Relaxed structures from a DFT study of atomic Cl adsorbed on bare Ag(111)

They can include metastable forms and reference structures, such as a clean host or a free molecule. Learned potentials proposed many of the starting structures, and made any amorphous part.

A slab (Ag64Cl), relaxed in r2SCAN+rVV10 with the first 32 atoms held:
65
Lattice="11.5303 0 0 -5.7651 9.9855 0 0 0 24" pbc="T T F"
Ag 0 1.664 5
Ag 2.883 1.664 5
Ag 5.765 1.664 5
Ag 8.648 1.664 5
Ag -1.441 4.161 5
Ag 1.441 4.161 5
Ag 4.324 4.161 5
Ag 7.206 4.161 5
Ag -2.883 6.657 5
Ag 0 6.657 5
Ag 2.883 6.657 5
Ag 5.765 6.657 5
Ag -4.324 9.153 5
Ag -1.441 9.153 5
Ag 1.441 9.153 5
Ag 4.324 9.153 5
Ag 1.441 0.832 7.354
Ag 4.324 0.832 7.354
Ag 7.206 0.832 7.354
Ag 10.089 0.832 7.354
Ag 0 3.329 7.354
Ag 2.883 3.329 7.354
Ag 5.765 3.329 7.354
Ag 8.648 3.329 7.354
Ag -1.441 5.825 7.354
Ag 1.441 5.825 7.354
Ag 4.324 5.825 7.354
Ag 7.206 5.825 7.354
Ag -2.883 8.321 7.354
Ag 0 8.321 7.354
Ag 2.883 8.321 7.354
Ag 5.765 8.321 7.354
Ag 2.859 0.009 9.679
Ag 5.754 0.001 9.7
Ag 8.618 0.001 9.703
Ag 11.508 0.009 9.679
Ag 1.418 2.504 9.678
Ag 4.3 2.504 9.678
Ag 7.186 2.509 9.687
Ag 10.069 2.504 9.681
Ag -0.019 5.013 9.704
Ag 2.857 5.012 9.701
Ag 5.746 5 9.686
Ag 8.624 4.999 9.687
Ag -1.449 7.493 9.703
Ag 1.419 7.498 9.714
Ag 4.29 7.495 9.702
Ag 7.184 7.5 9.678
Ag -0.024 1.671 12.028
Ag 2.856 1.672 12.026
Ag 5.731 1.689 12.024
Ag 8.627 1.691 12.024
Ag 1.414 4.136 12.011
Ag -1.479 4.156 12.022
Ag 4.31 4.156 12.023
Ag 7.18 4.17 12.035
Ag 2.903 6.636 12.046
Ag -2.925 6.666 12.022
Ag 5.757 6.663 12.023
Ag -4.35 9.163 12.026
Ag -1.493 9.178 12.01
Ag 1.42 9.221 12.049
Ag 4.324 9.179 12.014
Ag -0.074 6.629 12.056
Cl 1.411 7.491 14.049

A slab (Ag64Cl), relaxed in rev-vdW-DF2 with the first 32 atoms held:
65
Lattice="11.6167 0 0 -5.8084 10.0604 0 0 0 24.18" pbc="T T F"
Ag 0 1.676 5.037
Ag 2.905 1.676 5.037
Ag 5.808 1.676 5.037
Ag 8.713 1.676 5.037
Ag -1.452 4.192 5.037
Ag 1.452 4.192 5.037
Ag 4.356 4.192 5.037
Ag 7.26 4.192 5.037
Ag -2.905 6.707 5.037
Ag 0 6.707 5.037
Ag 2.905 6.707 5.037
Ag 5.808 6.707 5.037
Ag -4.356 9.222 5.037
Ag -1.452 9.222 5.037
Ag 1.452 9.222 5.037
Ag 4.356 9.222 5.037
Ag 1.452 0.838 7.409
Ag 4.356 0.838 7.409
Ag 7.26 0.838 7.409
Ag 10.165 0.838 7.409
Ag 0 3.354 7.409
Ag 2.905 3.354 7.409
Ag 5.808 3.354 7.409
Ag 8.713 3.354 7.409
Ag -1.452 5.869 7.409
Ag 1.452 5.869 7.409
Ag 4.356 5.869 7.409
Ag 7.26 5.869 7.409
Ag -2.905 8.383 7.409
Ag 0 8.383 7.409
Ag 2.905 8.383 7.409
Ag 5.808 8.383 7.409
Ag 11.596 0.016 9.747
Ag 1.427 2.525 9.747
Ag 10.147 2.525 9.749
Ag 2.898 0.004 9.774
Ag 5.789 0.005 9.777
Ag 8.676 0.005 9.778
Ag 4.335 2.526 9.755
Ag 7.244 2.528 9.759
Ag 2.882 5.038 9.754
Ag 5.788 5.042 9.761
Ag 8.693 5.038 9.759
Ag -0.022 5.059 9.778
Ag -1.466 7.56 9.777
Ag 1.425 7.561 9.777
Ag 4.339 7.56 9.754
Ag 7.24 7.559 9.755
Ag -0.025 1.691 12.117
Ag 2.869 1.707 12.115
Ag 5.785 1.721 12.096
Ag 8.699 1.708 12.116
Ag -1.485 4.188 12.116
Ag 1.438 4.189 12.115
Ag 4.333 4.206 12.126
Ag 7.232 4.209 12.127
Ag -2.954 6.705 12.096
Ag -0.028 6.653 12.137
Ag 2.909 6.704 12.091
Ag 5.785 6.72 12.126
Ag -4.4 9.238 12.115
Ag 4.351 9.235 12.115
Ag -1.533 9.268 12.134
Ag 1.485 9.274 12.137
Cl -0.011 8.39 14.119

A slab (Ag64Cl), relaxed in vdW-DF2 with the first 32 atoms held:
65
Lattice="12.2405 0 0 -6.1203 10.6006 0 0 0 25.4784" pbc="T T F"
Ag 0 1.767 5.308
Ag 3.061 1.767 5.308
Ag 6.12 1.767 5.308
Ag 9.181 1.767 5.308
Ag -1.53 4.417 5.308
Ag 1.53 4.417 5.308
Ag 4.59 4.417 5.308
Ag 7.65 4.417 5.308
Ag -3.061 7.067 5.308
Ag 0 7.067 5.308
Ag 3.061 7.067 5.308
Ag 6.12 7.067 5.308
Ag -4.59 9.717 5.308
Ag -1.53 9.717 5.308
Ag 1.53 9.717 5.308
Ag 4.59 9.717 5.308
Ag 1.53 0.883 7.807
Ag 4.59 0.883 7.807
Ag 7.65 0.883 7.807
Ag 10.71 0.883 7.807
Ag 0 3.534 7.807
Ag 3.061 3.534 7.807
Ag 6.12 3.534 7.807
Ag 9.181 3.534 7.807
Ag -1.53 6.184 7.807
Ag 1.53 6.184 7.807
Ag 4.59 6.184 7.807
Ag 7.65 6.184 7.807
Ag -3.061 8.834 7.807
Ag 0 8.834 7.807
Ag 3.061 8.834 7.807
Ag 6.12 8.834 7.807
Ag -0.004 0.008 10.265
Ag -1.53 2.65 10.269
Ag 1.52 2.649 10.265
Ag 4.584 2.653 10.276
Ag 7.652 2.655 10.282
Ag -0.004 5.324 10.304
Ag 3.054 5.296 10.273
Ag 6.115 5.304 10.285
Ag 9.177 5.297 10.282
Ag -1.52 7.959 10.33
Ag 1.51 7.962 10.334
Ag 4.592 7.958 10.273
Ag 7.645 7.955 10.276
Ag -3.048 10.594 10.298
Ag -0.002 10.588 10.33
Ag 3.038 10.592 10.304
Ag 3.115 7.035 12.742
Ag 0.002 1.765 12.787
Ag 3.037 1.803 12.79
Ag 6.117 1.823 12.752
Ag 9.203 1.804 12.785
Ag -1.55 4.378 12.785
Ag 1.555 4.383 12.79
Ag 4.594 4.42 12.805
Ag 7.639 4.424 12.797
Ag -0.01 6.899 12.812
Ag -3.11 7.042 12.752
Ag 6.12 7.064 12.805
Ag -4.633 9.72 12.79
Ag 4.631 9.713 12.79
Ag -1.67 9.797 12.802
Ag 1.67 9.81 12.812
Cl 0.012 8.827 14.749

A slab (Ag64Cl), relaxed in RPBE with the first 32 atoms held:
65
Lattice="11.9096 0 0 -5.9548 10.314 0 0 0 24.7896" pbc="T T F"
Ag 0 1.719 5.165
Ag 2.978 1.719 5.165
Ag 5.955 1.719 5.165
Ag 8.932 1.719 5.165
Ag -1.488 4.298 5.165
Ag 1.488 4.298 5.165
Ag 4.466 4.298 5.165
Ag 7.443 4.298 5.165
Ag -2.978 6.876 5.165
Ag 0 6.876 5.165
Ag 2.978 6.876 5.165
Ag 5.955 6.876 5.165
Ag -4.466 9.454 5.165
Ag -1.488 9.454 5.165
Ag 1.488 9.454 5.165
Ag 4.466 9.454 5.165
Ag 1.488 0.859 7.596
Ag 4.466 0.859 7.596
Ag 7.443 0.859 7.596
Ag 10.421 0.859 7.596
Ag 0 3.439 7.596
Ag 2.978 3.439 7.596
Ag 5.955 3.439 7.596
Ag 8.932 3.439 7.596
Ag -1.488 6.017 7.596
Ag 1.488 6.017 7.596
Ag 4.466 6.017 7.596
Ag 7.443 6.017 7.596
Ag -2.978 8.595 7.596
Ag 0 8.595 7.596
Ag 2.978 8.595 7.596
Ag 5.955 8.595 7.596
Ag 5.94 0 10.025
Ag 11.893 0.015 9.985
Ag 1.467 2.585 9.985
Ag 4.448 2.587 9.993
Ag 7.432 2.589 9.998
Ag 10.408 2.585 9.988
Ag -0.018 5.191 10.025
Ag 2.959 5.162 9.992
Ag 5.938 5.167 10
Ag 8.917 5.162 9.998
Ag -1.496 7.749 10.025
Ag 4.454 7.749 9.992
Ag 7.427 7.747 9.993
Ag 1.463 7.751 10.026
Ag -2.974 10.312 10.02
Ag 2.939 10.313 10.025
Ag -0.017 1.729 12.411
Ag 2.948 1.747 12.407
Ag 8.929 1.748 12.409
Ag 5.94 1.77 12.386
Ag -1.515 4.286 12.409
Ag 1.484 4.288 12.407
Ag 4.451 4.307 12.421
Ag 7.422 4.31 12.424
Ag -3.03 6.863 12.386
Ag 3.001 6.862 12.379
Ag 5.939 6.885 12.421
Ag -4.505 9.467 12.407
Ag -1.568 9.5 12.446
Ag 4.472 9.464 12.407
Ag -0.021 6.809 12.45
Ag 1.536 9.508 12.45
Cl -0.001 8.595 14.471

A slab (Ag64), relaxed in rev-vdW-DF2 with the first 32 atoms held:
64
Lattice="11.6167 0 0 -5.8084 10.0604 0 0 0 24.18" pbc="T T F"
Ag 0 1.676 5.037
Ag 2.905 1.676 5.037
Ag 5.808 1.676 5.037
Ag 8.713 1.676 5.037
Ag -1.452 4.192 5.037
Ag 1.452 4.192 5.037
Ag 4.356 4.192 5.037
Ag 7.26 4.192 5.037
Ag -2.905 6.707 5.037
Ag 0 6.707 5.037
Ag 2.905 6.707 5.037
Ag 5.808 6.707 5.037
Ag -4.356 9.222 5.037
Ag -1.452 9.222 5.037
Ag 1.452 9.222 5.037
Ag 4.356 9.222 5.037
Ag 1.452 0.838 7.409
Ag 4.356 0.838 7.409
Ag 7.26 0.838 7.409
Ag 10.165 0.838 7.409
Ag 0 3.354 7.409
Ag 2.905 3.354 7.409
Ag 5.808 3.354 7.409
Ag 8.713 3.354 7.409
Ag -1.452 5.869 7.409
Ag 1.452 5.869 7.409
Ag 4.356 5.869 7.409
Ag 7.26 5.869 7.409
Ag -2.905 8.383 7.409
Ag 0 8.383 7.409
Ag 2.905 8.383 7.409
Ag 5.808 8.383 7.409
Ag 2.889 0.008 9.766
Ag 5.793 0.008 9.766
Ag 8.697 0.008 9.766
Ag 11.601 0.009 9.766
Ag 1.437 2.524 9.766
Ag 4.341 2.524 9.766
Ag 7.246 2.523 9.766
Ag 10.15 2.524 9.766
Ag -0.015 5.039 9.766
Ag 2.889 5.039 9.766
Ag 5.793 5.039 9.766
Ag 8.697 5.039 9.766
Ag -1.467 7.554 9.766
Ag 1.437 7.553 9.766
Ag 4.341 7.554 9.766
Ag 7.245 7.554 9.766
Ag -0.017 1.687 12.127
Ag 2.887 1.686 12.127
Ag 5.792 1.686 12.127
Ag 8.695 1.686 12.127
Ag -1.469 4.202 12.127
Ag 1.435 4.202 12.127
Ag 4.339 4.201 12.127
Ag 7.244 4.201 12.127
Ag -2.922 6.717 12.127
Ag -0.017 6.717 12.128
Ag 2.887 6.717 12.128
Ag 5.791 6.716 12.128
Ag -4.374 9.232 12.127
Ag -1.47 9.232 12.127
Ag 1.435 9.232 12.127
Ag 4.339 9.232 12.127

A slab (Ag64), relaxed in RPBE with the first 32 atoms held:
64
Lattice="11.9096 0 0 -5.9548 10.314 0 0 0 24.7896" pbc="T T F"
Ag 0 1.719 5.165
Ag 2.978 1.719 5.165
Ag 5.955 1.719 5.165
Ag 8.932 1.719 5.165
Ag -1.488 4.298 5.165
Ag 1.488 4.298 5.165
Ag 4.466 4.298 5.165
Ag 7.443 4.298 5.165
Ag -2.978 6.876 5.165
Ag 0 6.876 5.165
Ag 2.978 6.876 5.165
Ag 5.955 6.876 5.165
Ag -4.466 9.454 5.165
Ag -1.488 9.454 5.165
Ag 1.488 9.454 5.165
Ag 4.466 9.454 5.165
Ag 1.488 0.859 7.596
Ag 4.466 0.859 7.596
Ag 7.443 0.859 7.596
Ag 10.421 0.859 7.596
Ag 0 3.439 7.596
Ag 2.978 3.439 7.596
Ag 5.955 3.439 7.596
Ag 8.932 3.439 7.596
Ag -1.488 6.017 7.596
Ag 1.488 6.017 7.596
Ag 4.466 6.017 7.596
Ag 7.443 6.017 7.596
Ag -2.978 8.595 7.596
Ag 0 8.595 7.596
Ag 2.978 8.595 7.596
Ag 5.955 8.595 7.596
Ag 2.962 0.009 10.012
Ag 5.939 0.009 10.012
Ag 8.917 0.009 10.012
Ag 11.894 0.009 10.012
Ag 1.473 2.587 10.012
Ag 4.451 2.587 10.012
Ag 7.428 2.587 10.012
Ag 10.405 2.587 10.012
Ag -0.016 5.166 10.012
Ag 2.962 5.166 10.012
Ag 5.939 5.166 10.012
Ag 8.917 5.166 10.012
Ag -1.504 7.745 10.012
Ag 1.473 7.744 10.012
Ag 4.451 7.745 10.012
Ag 7.428 7.745 10.012
Ag -0.018 1.729 12.433
Ag 2.959 1.729 12.433
Ag 5.937 1.729 12.433
Ag 8.915 1.729 12.433
Ag -1.506 4.308 12.433
Ag 1.471 4.308 12.433
Ag 4.449 4.307 12.433
Ag 7.426 4.307 12.433
Ag -2.995 6.886 12.433
Ag -0.018 6.886 12.434
Ag 2.96 6.886 12.434
Ag 5.937 6.885 12.433
Ag -4.484 9.464 12.433
Ag -1.507 9.464 12.433
Ag 1.471 9.464 12.433
Ag 4.449 9.464 12.433

The free adsorbate (Cl2), relaxed in r2SCAN+rVV10:
2
Cl2
Cl 0.993 -0.006 -0.066
Cl -0.993 0.006 0.066

The free adsorbate (Cl2), relaxed in rev-vdW-DF2:
2
Cl2
Cl 1.003 -0.006 -0.067
Cl -1.003 0.006 0.067

The free adsorbate (Cl2), relaxed in vdW-DF2:
2
Cl2
Cl 1.026 -0.006 -0.068
Cl -1.026 0.006 0.068

The free adsorbate (Cl2), relaxed in RPBE:
2
Cl2
Cl 1.004 -0.006 -0.067
Cl -1.004 0.006 0.067

A slab (Ag64), relaxed in vdW-DF2 with the first 32 atoms held:
64
Lattice="12.2405 0 0 -6.1203 10.6006 0 0 0 25.4784" pbc="T T F"
Ag 0 1.767 5.308
Ag 3.061 1.767 5.308
Ag 6.12 1.767 5.308
Ag 9.181 1.767 5.308
Ag -1.53 4.417 5.308
Ag 1.53 4.417 5.308
Ag 4.59 4.417 5.308
Ag 7.65 4.417 5.308
Ag -3.061 7.067 5.308
Ag 0 7.067 5.308
Ag 3.061 7.067 5.308
Ag 6.12 7.067 5.308
Ag -4.59 9.717 5.308
Ag -1.53 9.717 5.308
Ag 1.53 9.717 5.308
Ag 4.59 9.717 5.308
Ag 1.53 0.883 7.807
Ag 4.59 0.883 7.807
Ag 7.65 0.883 7.807
Ag 10.71 0.883 7.807
Ag 0 3.534 7.807
Ag 3.061 3.534 7.807
Ag 6.12 3.534 7.807
Ag 9.181 3.534 7.807
Ag -1.53 6.184 7.807
Ag 1.53 6.184 7.807
Ag 4.59 6.184 7.807
Ag 7.65 6.184 7.807
Ag -3.061 8.834 7.807
Ag 0 8.834 7.807
Ag 3.061 8.834 7.807
Ag 6.12 8.834 7.807
Ag 3.05 0.006 10.295
Ag 6.111 0.006 10.296
Ag 9.172 0.006 10.295
Ag 12.231 0.005 10.296
Ag 1.521 2.655 10.296
Ag 4.581 2.655 10.296
Ag 7.641 2.655 10.296
Ag 10.701 2.655 10.296
Ag -0.009 5.305 10.295
Ag 3.05 5.306 10.296
Ag 6.111 5.306 10.296
Ag 9.171 5.306 10.296
Ag -1.539 7.956 10.296
Ag 1.521 7.956 10.296
Ag 4.581 7.956 10.296
Ag 7.641 7.956 10.296
Ag -0.008 1.771 12.811
Ag 3.053 1.771 12.812
Ag 6.112 1.769 12.811
Ag 9.172 1.772 12.811
Ag -1.538 4.421 12.811
Ag 1.523 4.422 12.812
Ag 4.583 4.422 12.812
Ag 7.642 4.422 12.811
Ag -3.066 7.072 12.811
Ag -0.007 7.072 12.81
Ag 3.052 7.072 12.812
Ag 6.113 7.072 12.812
Ag -4.598 9.722 12.812
Ag -1.537 9.721 12.811
Ag 1.522 9.722 12.81
Ag 4.582 9.721 12.812
